Relaxed point defects in TeZnO4 (P21/c)

Each is one defect in a periodic cell, named by the atoms that it adds and removes. Nearby atoms may have rearranged, and its site needn't be the most stable one. Unless it was free, the lattice is the bulk crystal's, which may come from another functional.

O in place of one Te atom (O65Te15Zn16, charge -4), loosely relaxed in r2SCAN:
96
Lattice="-6.0943 0 9.298 -6.1599 -9.4194 -0.0437 6.1599 -9.4194 0.0437" pbc="T T T"
Zn -3.069 -14.117 0.004
Te -0.018 -9.42 0.013
Zn -3.077 -4.734 0.003
Te 0.011 -4.69 0.028
Zn 3.147 -9.517 0.25
O -1.447 -15.147 0.837
O -1.412 -5.786 0.843
O 1.417 -14.986 0.86
O -1.413 -10.497 0.86
O 1.393 -10.263 0.9
O 1.43 -5.549 0.885
O 4.584 -10.547 0.993
O -4.516 -10.33 1.003
O -0.19 -17.536 1.474
O -0.066 -12.84 1.482
O -2.884 -12.694 1.497
O -0.082 -8.118 1.501
O -2.885 -7.922 1.462
O 3.2 -7.84 1.464
O -0.113 -3.466 1.528
O -2.988 -3.347 1.556
Zn -4.673 -7.356 2.03
Zn -4.632 -11.706 2.231
Te -1.46 -16.516 2.299
Te -1.513 -11.786 2.339
Te -1.562 -2.336 2.292
Zn 1.549 -11.826 2.373
Te -1.519 -7.051 2.352
Zn 1.581 -7.069 2.37
O -0.102 -15.614 3.222
O -2.937 -15.455 3.181
O -6.306 -11.038 3.245
O -0.091 -10.966 3.234
O -2.907 -10.759 3.243
O -0.082 -6.231 3.215
O -2.951 -6.028 3.197
O -3.024 -1.394 3.283
O -7.785 -8.42 3.735
O -4.445 -13.279 3.755
O -1.601 -13.074 3.829
O -4.46 -8.613 3.767
O 1.684 -8.606 3.798
O -1.595 -8.359 3.835
O -4.488 -3.904 3.786
O -1.615 -3.672 3.816
Zn -6.139 -9.458 4.531
Zn -6.112 -14.089 4.595
Te -3.044 -14.146 4.646
Te -9.207 -9.419 4.61
Zn -6.119 -4.777 4.6
Te -3.047 -4.706 4.641
Te -3.042 -9.429 4.653
Zn 0.041 -9.395 4.756
O -4.497 -15.16 5.486
O -1.616 -14.957 5.524
O -4.488 -10.463 5.511
O -7.785 -10.23 5.517
O -4.452 -5.777 5.525
O -1.609 -5.523 5.527
O 1.679 -10.435 5.553
O -1.629 -10.213 5.58
O -3.074 -17.439 6.015
O -3.129 -12.803 6.112
O -5.991 -12.598 6.096
O -3.148 -8.106 6.109
O -5.986 -7.887 6.103
O 0.211 -7.846 6.141
O -3.153 -3.404 6.11
O -5.961 -3.294 6.071
Zn -7.674 -11.773 6.925
Zn -1.463 -7.001 6.894
Te -4.5 -16.479 7.035
Te -4.573 -11.774 6.982
Zn -1.486 -11.805 7.04
Zn -7.644 -7.051 6.982
Te -4.566 -7.076 6.997
Te -4.628 -2.334 6.985
O -3.085 -15.416 7.711
O 0.073 -10.763 7.701
O -6.01 -15.419 7.82
O -9.313 -10.988 7.781
O -6.01 -10.724 7.822
O -5.993 -6.012 7.847
O -3.17 -10.949 7.867
O -3.133 -6.249 7.863
O -1.538 -8.669 8.253
O -7.505 -13.281 8.412
O -7.52 -8.596 8.432
O -10.489 -8.196 8.383
O -7.511 -3.883 8.444
O -4.674 -13.066 8.462
O -4.658 -8.377 8.465
O -4.66 -3.669 8.468
O -0.379 -9.119 8.564
Te -6.098 -14.143 9.296
Zn -9.367 -9.484 9.261

O in place of one Te atom (O65Te15Zn16, charge -1, atomic moments summing to 2.6 μB), loosely relaxed in r2SCAN:
96
Lattice="-6.0943 0 9.298 -6.1599 -9.4194 -0.0437 6.1599 -9.4194 0.0437" pbc="T T T"
Zn -3.075 -14.15 0.002
Zn 3.072 -14.127 0.033
Te -0.017 -9.422 0.013
Te 0 -4.701 0.022
Zn 3.091 -9.576 0.237
O -1.432 -5.78 0.846
O -1.441 -15.164 0.856
O 1.411 -14.947 0.872
O -4.493 -10.502 0.851
O -1.451 -10.46 0.856
O 1.366 -10.285 0.913
O 1.428 -5.537 0.888
O 4.589 -10.487 1.007
O 3.227 -7.881 1.447
O -0.105 -12.822 1.475
O -2.949 -12.617 1.458
O -6.245 -8.096 1.511
O -0.091 -8.113 1.488
O -2.949 -7.887 1.467
O -0.118 -3.437 1.501
O -3.001 -3.277 1.512
Zn -4.661 -7.121 2.221
Te -1.464 -16.537 2.305
Zn -4.628 -11.815 2.339
Te -1.529 -11.765 2.324
Te -1.526 -7.054 2.336
Te -1.569 -2.329 2.293
Zn 1.528 -11.81 2.379
Zn 1.582 -7.074 2.359
O -0.098 -15.617 3.239
O -2.936 -15.468 3.172
O -6.265 -10.998 3.186
O -0.116 -10.953 3.227
O -2.955 -10.743 3.209
O -0.099 -6.233 3.207
O -2.976 -6.019 3.184
O -3.012 -1.368 3.27
O -4.462 -13.305 3.748
O -1.622 -13.083 3.796
O -4.46 -8.599 3.78
O 1.686 -8.598 3.809
O -7.778 -8.405 3.753
O -1.608 -8.364 3.811
O -4.51 -3.895 3.793
O -1.629 -3.654 3.8
Te -3.043 -14.154 4.631
Zn -6.121 -14.093 4.594
Te -9.208 -9.413 4.615
Zn -6.135 -9.437 4.587
Zn -6.129 -4.751 4.622
Te -3.058 -4.695 4.635
Te -3.043 -9.422 4.657
Zn 0.04 -9.398 4.707
O -4.484 -15.17 5.478
O -1.603 -14.942 5.525
O -4.486 -10.457 5.517
O -7.783 -10.243 5.506
O -1.628 -10.243 5.54
O -4.449 -5.758 5.537
O -1.612 -5.487 5.506
O 1.671 -10.434 5.578
O -3.078 -17.462 6.047
O -3.148 -12.818 6.103
O -5.998 -12.59 6.089
O -3.101 -8.109 6.134
O -5.964 -7.895 6.113
O -3.147 -3.384 6.118
O -5.982 -3.224 6.087
O 0.185 -7.855 6.152
Zn -7.666 -11.763 6.948
Zn -1.447 -6.925 6.852
Te -4.51 -16.485 7.009
Te -4.584 -11.77 6.983
Zn -1.524 -11.85 6.974
Te -4.539 -7.087 7.007
Zn -7.624 -7.047 6.96
Te -4.589 -2.345 6.978
O 0.016 -10.787 7.722
O -3.089 -15.502 7.761
O -6.006 -15.42 7.815
O -9.33 -10.948 7.829
O -6.024 -10.721 7.829
O -5.97 -6.021 7.844
O -3.16 -10.961 7.868
O -3.092 -6.279 7.876
O -1.292 -8.84 8.275
O -10.615 -8.268 8.349
O -7.533 -13.295 8.415
O -7.518 -8.576 8.431
O -7.515 -3.898 8.426
O -4.682 -13.069 8.451
O -4.631 -8.402 8.478
O -4.662 -3.657 8.458
O -0.219 -9.367 8.63
Zn -9.269 -9.328 9.235
Te -6.112 -14.133 9.294

O in place of one Te atom (O65Te15Zn16, charge -3, atomic moments summing to 0.8 μB), loosely relaxed in r2SCAN:
96
Lattice="-6.0943 0 9.298 -6.1599 -9.4194 -0.0437 6.1599 -9.4194 0.0437" pbc="T T T"
Zn -3.076 -14.143 -0.004
Te 0.002 -9.419 0.012
Zn -3.085 -4.708 0.001
Te 0.006 -4.7 0.035
Zn 3.197 -9.533 0.211
O -1.446 -15.153 0.841
O -4.516 -10.501 0.829
O -1.424 -5.794 0.849
O 1.411 -14.949 0.866
O -1.425 -10.474 0.859
O 1.41 -10.263 0.896
O 1.429 -5.559 0.886
O 4.619 -10.538 1.004
O -0.086 -12.825 1.478
O -2.921 -12.642 1.465
O -6.276 -8.107 1.47
O -0.081 -8.119 1.501
O -2.923 -7.909 1.481
O 3.223 -7.866 1.476
O -0.107 -3.478 1.536
O -2.997 -3.318 1.545
Zn -4.678 -7.183 2.145
Te -1.437 -16.534 2.303
Zn -4.631 -11.765 2.312
Te -1.521 -11.78 2.328
Te -1.525 -7.056 2.348
Te -1.563 -2.335 2.295
Zn 1.549 -11.808 2.372
Zn 1.594 -7.072 2.367
O -0.1 -15.601 3.233
O -2.936 -15.459 3.177
O -6.279 -11.026 3.228
O -0.105 -10.951 3.221
O -2.937 -10.744 3.208
O -0.091 -6.239 3.214
O -2.958 -6.026 3.196
O -3.016 -1.373 3.283
O -4.457 -13.307 3.757
O -1.612 -13.071 3.809
O -4.468 -8.622 3.754
O 1.691 -8.6 3.812
O -7.781 -8.409 3.765
O -1.601 -8.366 3.826
O -4.486 -3.896 3.792
O -1.62 -3.668 3.828
Te -3.045 -14.161 4.635
Zn -6.12 -14.106 4.609
Zn -6.144 -9.452 4.571
Te -9.207 -9.417 4.626
Te -3.052 -9.427 4.647
Zn -6.122 -4.759 4.607
Zn 0.04 -9.386 4.727
Te -3.047 -4.699 4.653
O -4.48 -15.169 5.483
O -1.609 -14.943 5.525
O -4.491 -10.46 5.511
O -7.79 -10.242 5.524
O -1.635 -10.24 5.54
O -4.46 -5.765 5.53
O -1.618 -5.523 5.537
O 1.658 -10.427 5.578
O -9.237 -8.05 6.023
O -3.146 -12.812 6.101
O -6.002 -12.597 6.094
O -3.148 -8.101 6.094
O -5.985 -7.888 6.102
O 0.226 -7.836 6.133
O -3.157 -3.391 6.125
O -5.978 -3.26 6.076
Zn -7.685 -11.772 6.945
Zn -1.456 -7.04 6.905
Te -4.501 -16.474 7.045
Te -4.582 -11.779 6.978
Zn -1.511 -11.831 6.995
Te -4.565 -7.077 6.995
Zn -7.641 -7.034 6.972
Te -4.63 -2.331 6.992
O -3.079 -15.43 7.729
O -6.014 -15.403 7.809
O -9.338 -10.959 7.814
O 0.016 -10.821 7.764
O -6.017 -10.723 7.826
O -5.988 -6.013 7.845
O -3.17 -10.969 7.862
O -3.124 -6.264 7.861
O -1.494 -8.75 8.199
O -7.527 -13.279 8.417
O -0.276 -9.202 8.435
O -7.501 -8.58 8.435
O -10.536 -8.157 8.438
O -7.511 -3.895 8.448
O -4.685 -13.065 8.457
O -4.647 -8.381 8.462
O -4.662 -3.671 8.469
Zn -9.284 -9.378 9.237
Te -6.115 -14.137 9.291

O in place of one Te atom (O65Te15Zn16, charge +1, atomic moments summing to 2.6 μB), loosely relaxed in r2SCAN:
96
Lattice="-6.0943 0 9.298 -6.1599 -9.4194 -0.0437 6.1599 -9.4194 0.0437" pbc="T T T"
Zn 3.125 -9.526 0.058
O -5.972 -9.493 0.552
O -1.475 -10.43 0.815
O -1.421 -5.763 0.849
O -1.437 -15.172 0.856
O 1.431 -14.933 0.881
O 4.613 -10.519 0.934
O 1.427 -10.26 0.87
O 1.446 -5.539 0.873
O -4.96 -10.055 0.951
O -3.002 -12.565 1.416
O -2.938 -7.89 1.43
O -0.117 -12.807 1.453
O -6.154 -8.066 1.537
O -0.075 -8.118 1.464
O 3.227 -7.908 1.45
O -0.084 -3.405 1.472
O -2.977 -3.223 1.457
Te -1.525 -16.489 2.318
Te -1.558 -11.757 2.293
Zn 1.525 -11.769 2.338
Te -1.51 -7.069 2.315
Zn 1.558 -7.086 2.338
Zn -4.576 -7.025 2.285
Te -1.553 -2.357 2.316
Zn -4.623 -11.966 2.458
O -6.242 -10.957 3.121
O -3.004 -10.732 3.148
O -0.095 -15.653 3.2
O -2.958 -15.468 3.177
O -0.136 -10.94 3.182
O -0.09 -6.249 3.203
O -2.957 -6.016 3.18
O -2.986 -1.351 3.215
O -7.773 -8.397 3.722
O -4.483 -13.373 3.81
O -1.647 -13.096 3.761
O -4.468 -8.594 3.753
O 1.683 -8.6 3.805
O -1.61 -8.379 3.781
O -4.494 -3.883 3.778
O -1.612 -3.671 3.801
Zn 0.03 -14.113 4.635
Zn -6.124 -9.416 4.609
Te -3.052 -9.422 4.632
Te -3.042 -0.007 4.645
Zn -6.123 -14.173 4.668
Te -3.035 -14.166 4.673
Zn 0.032 -9.42 4.701
Te -3.053 -4.702 4.654
O -4.46 -15.21 5.515
O -1.567 -14.954 5.504
O -4.482 -10.477 5.491
O 1.691 -10.465 5.532
O -7.77 -10.253 5.474
O -1.637 -10.253 5.507
O -4.472 -5.744 5.512
O -1.623 -5.534 5.532
O -9.259 -8.088 6.021
O -3.103 -12.828 6.124
O -5.989 -12.607 6.094
O -3.132 -8.099 6.09
O -5.982 -7.889 6.069
O -3.139 -3.384 6.126
O -6.003 -3.197 6.055
O 0.133 -7.872 6.159
Zn -7.623 -7.037 6.921
Zn -1.48 -6.984 6.939
Te -4.541 -16.534 7.026
Zn -7.649 -11.756 6.962
Te -4.566 -11.782 6.966
Zn -1.47 -11.776 7.008
Te -4.565 -7.088 6.968
Te -4.574 -2.325 6.973
O 0.112 -10.79 7.719
O -3.099 -15.61 7.809
O -5.979 -15.423 7.819
O -3.125 -10.958 7.835
O -5.997 -10.726 7.818
O -3.121 -6.245 7.843
O -5.976 -6.024 7.82
O -9.323 -10.944 7.862
O -10.71 -8.398 8.331
O -7.522 -13.311 8.408
O -4.655 -13.066 8.449
O -7.464 -8.555 8.378
O -4.642 -8.387 8.441
O -7.501 -3.898 8.41
O -4.652 -3.675 8.42
O -1.656 -8.276 8.479
Zn -9.163 -9.248 9.097
Zn -9.172 -14.102 9.264
Te -6.091 -14.133 9.285
Zn -3.004 -14.142 9.286
Te -6.084 -9.418 9.287
Te -6.08 -4.714 9.295

Zn in place of one O atom (O63Te16Zn17, charge +2), loosely relaxed in r2SCAN:
96
Lattice="-6.0943 0 9.298 -6.1599 -9.4194 -0.0437 6.1599 -9.4194 0.0437" pbc="T T T"
Te 0.036 -9.415 0.007
O 1.461 -14.961 0.7
O -4.707 -10.205 0.749
O -1.408 -5.719 0.741
O -1.376 -15.196 0.818
O 4.769 -10.466 0.83
O 1.455 -10.325 0.804
O -1.44 -10.451 0.852
O 1.445 -5.482 0.874
O -2.902 -12.618 1.424
O -6.242 -8.149 1.388
O -2.925 -3.189 1.443
O -0.07 -12.869 1.469
O 0.063 -8.169 1.462
O 3.242 -7.899 1.476
O -0.078 -3.391 1.46
Te -1.544 -7.163 2.229
Te -1.514 -16.485 2.314
Zn -4.574 -12.112 2.306
Te -1.504 -11.773 2.325
Zn 1.583 -11.695 2.305
Zn 1.566 -7.035 2.327
Te -1.496 -2.337 2.297
Zn -5.002 -9.332 2.416
Zn -4.696 -5.602 2.509
O -6.172 -10.905 3.102
O -0.155 -6.292 3.123
O -2.942 -15.434 3.158
O -0.077 -10.95 3.187
O -2.974 -10.686 3.157
O 3.244 -10.699 3.175
O -2.932 -5.969 3.236
O -0.17 -15.638 3.285
O -7.702 -8.387 3.747
O -4.471 -3.956 3.718
O -4.476 -13.361 3.791
O -1.613 -13.065 3.819
O 1.738 -8.568 3.809
O -1.568 -3.605 3.809
O -4.36 -8.498 3.91
O -1.561 -8.41 3.916
Te -9.171 -9.407 4.585
Zn 0.049 -4.817 4.593
Te -3.025 -14.148 4.656
Te -2.937 -9.438 4.741
Zn 0.086 -9.412 4.655
Te -2.979 -4.704 4.675
Zn -6.141 -4.709 4.814
Zn -6.122 -9.394 4.942
O -4.458 -15.229 5.443
O -4.452 -10.469 5.481
O 1.715 -10.491 5.496
O -7.781 -10.285 5.466
O -4.439 -5.746 5.521
O -1.628 -14.972 5.563
O -1.55 -10.339 5.565
O -1.559 -5.51 5.555
O -3.145 -12.848 6.124
O -5.961 -12.606 6.073
O -9.248 -8.139 6.099
O -5.981 -7.856 6.15
O -3.122 -3.401 6.082
O -5.977 -3.173 6.062
O -3.098 -8.132 6.185
O 0.207 -7.929 6.16
Te -4.535 -16.472 6.937
Zn -7.613 -11.825 6.879
Te -4.554 -2.366 6.924
Te -4.564 -11.763 6.96
Zn -1.495 -11.802 6.983
Zn -7.629 -7.039 7.012
Te -4.527 -7.047 7.001
Zn -1.457 -7.031 6.953
O -9.265 -10.999 7.732
O -3.135 -15.628 7.823
O -5.983 -15.403 7.759
O -3.143 -10.929 7.819
O -6.022 -10.667 7.769
O 0.195 -10.695 7.802
O -5.964 -5.976 7.789
O -3.107 -6.212 7.856
O -7.541 -13.276 8.38
O -4.665 -13.024 8.447
O -1.389 -8.553 8.395
O -4.638 -8.356 8.45
O -10.777 -8.345 8.397
O -7.462 -3.802 8.374
O -4.641 -3.622 8.425
O -7.534 -8.522 8.522
Zn -9.131 -9.566 9.011
Te -6.106 -14.102 9.207
Zn -2.953 -14.045 9.199
Te 0.042 -9.383 9.197
Zn -3.011 -9.422 9.307
Te -6.082 -4.699 9.264
Zn -3.002 -4.73 9.297

Zn in place of one O atom (O63Te16Zn17, charge +4), loosely relaxed in r2SCAN:
96
Lattice="-6.0943 0 9.298 -6.1599 -9.4194 -0.0437 6.1599 -9.4194 0.0437" pbc="T T T"
Te -0.012 -9.401 -0.001
O 1.457 -14.96 0.688
O -4.737 -10.223 0.741
O -1.371 -15.188 0.834
O 4.759 -10.474 0.826
O -1.455 -10.428 0.864
O 1.42 -10.209 0.867
O -1.47 -5.821 0.878
O 1.435 -5.522 0.878
O -2.9 -12.617 1.415
O -6.239 -8.157 1.376
O -2.947 -3.197 1.416
O -0.064 -12.847 1.45
O -0.043 -8.072 1.521
O 3.269 -7.894 1.464
O -0.097 -3.443 1.456
Te -1.484 -16.492 2.316
Zn -4.58 -12.141 2.283
Te -1.502 -11.776 2.327
Zn 1.576 -11.69 2.267
Zn 1.685 -7.065 2.342
Te -1.524 -2.354 2.274
Zn -5.114 -9.392 2.429
Te -1.277 -6.922 2.455
Zn -4.683 -5.704 2.482
O -6.19 -10.964 3.095
O -2.866 -6.086 3.14
O -2.904 -15.438 3.173
O -0.068 -10.96 3.188
O -2.985 -10.694 3.164
O 3.232 -10.732 3.185
O -0.139 -15.664 3.297
O 0.11 -6.139 3.306
O -7.697 -8.412 3.734
O -1.584 -8.39 3.669
O -4.426 -4.053 3.663
O -4.436 -13.315 3.814
O -1.588 -13.07 3.81
O 1.732 -8.596 3.782
O -1.582 -3.66 3.779
O -4.391 -8.488 3.867
Te -9.171 -9.415 4.578
Zn 0.1 -9.428 4.642
Te -3.001 -14.135 4.66
Zn -6.07 -14.045 4.73
Te -2.997 -9.434 4.695
Te -2.976 -4.698 4.696
Zn -6.135 -4.727 4.787
Zn -6.143 -9.392 4.97
O -4.439 -15.17 5.488
O 1.704 -10.493 5.497
O -4.463 -10.444 5.497
O -7.79 -10.294 5.476
O -1.545 -10.229 5.511
O -4.427 -5.767 5.492
O -1.562 -5.558 5.506
O -1.614 -14.953 5.578
O -3.126 -12.807 6.129
O -5.976 -12.553 6.096
O -9.257 -8.131 6.065
O -3.093 -8.115 6.129
O -5.985 -7.851 6.147
O 0.198 -7.9 6.105
O -3.132 -3.401 6.076
O -5.995 -3.191 6.058
Te -4.541 -16.479 6.923
Zn -7.627 -11.788 6.93
Te -4.576 -2.365 6.918
Zn -1.498 -11.798 6.966
Te -4.55 -11.745 6.979
Te -4.529 -7.056 6.997
Zn -7.649 -7.037 6.979
Zn -1.451 -7.043 6.97
O -9.293 -11.011 7.741
O -3.139 -15.664 7.842
O -5.991 -15.404 7.753
O -3.121 -10.915 7.832
O -6.014 -10.654 7.794
O 0.154 -10.731 7.794
O -3.11 -6.217 7.844
O -5.98 -5.996 7.803
O -7.551 -13.288 8.366
O -4.669 -13.023 8.435
O -1.402 -8.564 8.373
O -10.798 -8.378 8.359
O -7.493 -3.899 8.402
O -4.654 -3.645 8.42
O -7.568 -8.508 8.528
O -4.668 -8.33 8.477
Zn -9.162 -9.587 9.013
Te -6.117 -14.1 9.205
Zn -3.001 -14.067 9.179
Te 0.026 -9.392 9.175
Zn -3.019 -9.401 9.305
Te -6.059 -4.717 9.255
Zn -2.99 -4.744 9.305

Zn in place of one O atom (O63Te16Zn17, charge -2), loosely relaxed in r2SCAN:
96
Lattice="-6.0943 0 9.298 -6.1599 -9.4194 -0.0437 6.1599 -9.4194 0.0437" pbc="T T T"
Te 0.009 -18.794 0
Te -0.034 -14.172 0.006
Zn -3.103 -14.091 -0.004
Te 0.077 -9.369 0.032
Zn 3.078 -13.856 0.084
Zn -3.172 -7.137 0.079
O -4.716 -10.202 0.836
O -1.397 -5.694 0.791
O -1.634 -15.264 0.854
O 4.769 -10.475 0.881
O 1.498 -10.299 0.875
O 1.41 -5.505 0.864
O -1.525 -10.381 1.048
O -4.206 -5.917 0.971
O -6.229 -8.1 1.447
O -2.968 -12.583 1.471
O -0.084 -3.377 1.48
O -2.95 -3.114 1.487
O -0.141 -12.75 1.551
O 0.1 -8.115 1.617
O 3.199 -8.034 1.568
Te -1.565 -16.507 2.289
Zn -4.597 -11.784 2.337
Te -1.497 -2.332 2.345
Te -1.539 -11.751 2.373
Zn 1.517 -11.706 2.356
Te -1.465 -7.153 2.357
Zn 1.577 -7.031 2.372
Zn -4.636 -6.906 2.606
O -0.195 -15.577 3.173
O -2.981 -15.457 3.167
O -6.239 -10.912 3.168
O 3.235 -10.698 3.213
O -0.126 -6.213 3.229
O -0.115 -10.934 3.29
O -2.998 -10.746 3.252
O -2.965 -6.051 3.339
O -4.458 -13.309 3.731
O -4.419 -8.567 3.74
O -1.629 -13.089 3.822
O 1.72 -8.599 3.839
O -7.73 -8.342 3.793
O -4.489 -3.856 3.779
O -1.633 -3.633 3.798
O -1.585 -8.439 3.904
Te -3.057 -14.144 4.626
Te -9.174 -9.419 4.596
Zn 0.011 -4.709 4.613
Zn 0.004 -14.098 4.676
Zn 0.04 -9.489 4.661
Zn -6.101 -9.405 4.66
Te -3.031 -9.434 4.7
Te -3.077 -4.715 4.661
O -4.512 -15.249 5.342
O -1.644 -15.002 5.503
O -4.49 -10.463 5.464
O 1.708 -10.504 5.522
O -7.771 -10.255 5.488
O -4.549 -5.762 5.497
O -1.644 -10.304 5.576
O -1.633 -5.479 5.555
O -5.939 -12.715 6.013
O -3.122 -12.852 6.08
O -9.323 -8.141 6.065
O -3.136 -8.077 6.106
O 0.111 -8.005 6.055
O -3.162 -3.425 6.119
O -6.02 -3.184 6.086
O -5.989 -7.945 6.184
Te -4.667 -16.494 6.814
Zn -7.577 -11.915 6.907
Te -4.569 -11.819 6.943
Zn -7.685 -7.106 6.909
Te -4.588 -2.372 6.935
Zn -1.502 -11.744 7.004
Te -4.557 -7.037 7.008
Zn -1.521 -7.03 6.961
O -6.047 -15.465 7.619
O -3.278 -15.555 7.662
O -9.264 -11.035 7.717
O -5.985 -10.829 7.688
O -3.149 -10.925 7.793
O -3.145 -6.096 7.77
O -6.03 -6.002 7.811
O -5.954 -1.267 7.814
O -7.556 -13.307 8.419
O -4.577 -13.079 8.394
O -10.864 -8.308 8.365
O -7.502 -3.792 8.4
O -4.676 -3.624 8.442
O -1.349 -8.573 8.46
O -4.451 -8.269 8.454
O -8.064 -8.299 8.609
Zn -9.128 -9.842 9.186
Zn -2.986 -9.47 9.301
Te -6.112 -4.69 9.279

Zn in place of one O atom (O63Te16Zn17, charge -1, atomic moments summing to 0.9 μB), loosely relaxed in r2SCAN:
96
Lattice="-6.0943 0 9.298 -6.1599 -9.4194 -0.0437 6.1599 -9.4194 0.0437" pbc="T T T"
Te 0.007 -18.794 0.007
Te -0.03 -14.174 0.027
Zn -3.104 -14.088 -0.008
Te 0.039 -9.379 0.046
Zn 3.09 -9.444 0.033
Zn 3.069 -13.89 0.074
Zn -3.01 -7.214 0.05
O -1.39 -5.725 0.777
O -1.639 -15.244 0.861
O 4.762 -10.471 0.88
O 1.464 -10.302 0.873
O -4.731 -10.209 0.863
O -4.134 -6.024 0.915
O 1.409 -5.502 0.861
O -1.493 -10.384 0.999
O -6.244 -8.096 1.447
O -2.968 -12.543 1.457
O 0.073 -8.107 1.55
O -0.092 -3.387 1.475
O -2.958 -3.129 1.476
O -0.146 -12.743 1.566
O 3.183 -8.009 1.553
Te -1.577 -16.494 2.293
Zn -4.609 -11.791 2.348
Te -1.506 -2.341 2.331
Te -1.535 -11.746 2.388
Zn 1.517 -11.719 2.367
Te -1.49 -7.133 2.394
Zn 1.565 -7.034 2.363
Zn -4.643 -6.922 2.559
O -0.188 -15.574 3.166
O -2.994 -15.447 3.182
O -6.25 -10.922 3.162
O -2.992 -10.716 3.23
O 3.224 -10.703 3.199
O -0.114 -6.227 3.238
O -0.119 -10.905 3.284
O -2.969 -6.046 3.336
O -4.482 -13.302 3.749
O -4.414 -8.561 3.731
O -1.645 -13.071 3.826
O 1.707 -8.596 3.835
O -7.745 -8.339 3.779
O -4.48 -3.854 3.774
O -1.628 -3.639 3.798
O -1.583 -8.419 3.928
Te -3.068 -14.125 4.638
Zn 0.014 -14.089 4.65
Te -9.186 -9.424 4.583
Zn -6.111 -9.411 4.617
Zn 0.01 -4.695 4.649
Zn 0.034 -9.479 4.688
Te -3.037 -9.426 4.705
Te -3.069 -4.706 4.664
O -4.508 -15.222 5.399
O -1.636 -14.963 5.493
O 1.699 -10.504 5.52
O -4.506 -10.445 5.476
O -7.777 -10.254 5.469
O -4.535 -5.747 5.501
O -1.653 -10.303 5.578
O -1.627 -5.475 5.566
O -3.144 -12.826 6.092
O -5.964 -12.638 6.051
O -9.311 -8.145 6.059
O -3.146 -8.084 6.124
O 0.127 -8.005 6.085
O -5.987 -7.926 6.12
O -3.163 -3.421 6.12
O -6.03 -3.18 6.075
Te -4.643 -16.508 6.844
Zn -7.658 -7.078 6.79
Zn -7.604 -11.895 6.916
Te -4.601 -2.374 6.927
Te -4.572 -11.771 6.977
Zn -1.508 -11.745 7.009
Te -4.575 -7.035 6.989
Zn -1.513 -7.03 6.972
O -3.195 -15.623 7.681
O -6.018 -15.48 7.656
O -9.274 -11.03 7.71
O -3.148 -10.886 7.813
O -6.024 -10.745 7.755
O -3.157 -6.158 7.812
O -6.038 -6 7.789
O -5.956 -1.267 7.82
O -7.543 -13.317 8.424
O -4.588 -13.054 8.401
O -10.795 -8.343 8.385
O -4.578 -8.308 8.438
O -7.512 -3.802 8.396
O -4.677 -3.631 8.43
O -1.346 -8.566 8.465
O -7.864 -8.437 8.574
Zn -9.159 -9.912 9.216
Te -6.115 -4.695 9.271

Zn in place of one Te atom (O64Te15Zn17, charge -4), loosely relaxed in r2SCAN:
96
Lattice="-6.0943 0 9.298 -6.1599 -9.4194 -0.0437 6.1599 -9.4194 0.0437" pbc="T T T"
Te 0 -9.418 0
Te 0.009 -4.7 0.009
Zn 3.08 -4.708 0.021
Zn 3.198 -9.386 0.056
O -1.45 -15.138 0.844
O -1.425 -5.777 0.835
O 1.415 -14.964 0.864
O -1.408 -10.489 0.852
O -4.632 -10.249 0.866
O 1.436 -10.233 0.864
O 1.418 -5.566 0.875
O 4.61 -10.534 0.965
O -2.929 -7.893 1.449
O -0.074 -12.831 1.479
O -2.915 -12.64 1.473
O -6.278 -8.068 1.539
O -0.09 -8.119 1.488
O 3.195 -7.845 1.538
O -0.093 -3.458 1.501
O -2.985 -3.304 1.512
Zn -4.622 -11.616 2.153
Zn -4.656 -7.147 2.222
Te -1.479 -16.483 2.326
Te -1.514 -11.779 2.331
Zn 1.563 -11.786 2.341
Te -1.531 -7.059 2.327
Te -1.552 -2.342 2.283
Zn 1.571 -7.051 2.376
O -0.12 -15.562 3.239
O -2.955 -15.415 3.188
O -6.284 -11.015 3.209
O -0.093 -10.945 3.21
O -2.928 -10.729 3.199
O -0.104 -6.234 3.2
O -2.968 -6.03 3.173
O -2.998 -1.349 3.233
O -4.466 -13.278 3.769
O -1.613 -13.056 3.817
O -4.465 -8.601 3.765
O 1.686 -8.59 3.81
O -7.781 -8.373 3.778
O -1.606 -8.368 3.806
O -4.458 -3.891 3.767
O -1.61 -3.676 3.799
Zn -6.139 -9.452 4.548
Te -3.047 -9.418 4.648
Te -3.037 -4.71 4.646
Te -3.046 -0.001 4.65
Te -3.059 -14.124 4.652
Zn 0.033 -14.127 4.669
Zn 0.045 -9.385 4.749
Zn 0.033 -4.707 4.668
O -4.484 -15.161 5.497
O -1.635 -14.945 5.528
O -4.487 -10.468 5.491
O 1.687 -10.463 5.519
O -7.778 -10.246 5.489
O -1.629 -10.236 5.533
O -4.481 -5.78 5.48
O -1.627 -5.558 5.527
O -3.096 -17.487 6.063
O -3.125 -12.807 6.125
O -5.991 -12.603 6.096
O -3.165 -8.107 6.098
O -6.001 -7.892 6.087
O 0.191 -7.822 6.088
O -3.138 -3.422 6.11
O -5.974 -3.274 6.059
Zn -7.665 -11.786 6.922
Te -4.542 -16.493 7.015
Te -4.564 -11.78 6.969
Zn -7.657 -7.05 6.956
Te -4.579 -7.056 6.966
Te -4.613 -2.354 6.969
Zn -1.438 -11.69 7.075
Zn -1.472 -7.22 7.144
O -3.108 -15.531 7.784
O -6.001 -15.379 7.796
O -9.289 -10.992 7.76
O -3.166 -10.944 7.848
O 0.185 -10.77 7.758
O -6.003 -10.718 7.81
O -3.178 -6.197 7.824
O -6.02 -6.006 7.818
O -10.703 -8.302 8.331
O -7.512 -13.271 8.423
O -7.53 -8.604 8.432
O -1.461 -8.587 8.43
O -4.686 -8.347 8.445
O -7.508 -3.872 8.433
O -4.67 -13.059 8.462
O -4.645 -3.698 8.453
Zn -9.292 -9.45 9.241
Te -6.102 -14.138 9.288
Zn -3.014 -14.127 9.318
Zn -6.093 0.001 9.296
